Relaxed crystal structures

BaSr4Ti5O15 (P4/mmm), relaxed in r2SCAN:
{"group": "P4/mmm", "cell": {"a": 3.925, "c": 19.623}, "sites": [["Ba", "1a", 0, 0, 0], ["Sr", "2g", 0, 0, 0.2023], ["Sr", "2g", 0, 0, 0.4008], ["Ti", "1d", 0.5, 0.5, 0.5], ["Ti", "2h", 0.5, 0.5, 0.1033], ["Ti", "2h", 0.5, 0.5, 0.3016], ["O", "1c", 0.5, 0.5, 0], ["O", "2e", 0, 0.5, 0.5], ["O", "2h", 0.5, 0.5, 0.2022], ["O", "2h", 0.5, 0.5, 0.4008], ["O", "4i", 0, 0.5, 0.1046], ["O", "4i", 0, 0.5, 0.3016]]}

Sr3CaTi4O12 (Pm), relaxed in PBEsol:
{"group": "Pm", "cell": {"a": 5.485, "b": 7.717, "c": 5.49, "beta": 89.99}, "sites": [["Ca", "1a", 0.0299, 0, 0.9973], ["Sr", "1a", 0.5138, 0, 0.5046], ["Sr", "1b", -0.0008, 0.5, 0.9986], ["Sr", "1b", 0.4954, 0.5, 0.4977], ["Ti", "2c", 0.0088, 0.2487, 0.4969], ["Ti", "2c", 0.5119, 0.2472, 0.001], ["O", "1a", 0.4646, 0, 0.0475], ["O", "1a", 0.01, 0, 0.4459], ["O", "1b", 0.5169, 0.5, 0.9614], ["O", "1b", 0.9794, 0.5, 0.5446], ["O", "2c", 0.261, 0.2338, 0.7417], ["O", "2c", 0.7697, 0.2118, 0.7797], ["O", "2c", 0.7273, 0.2626, 0.2751], ["O", "2c", 0.232, 0.279, 0.2418]]}
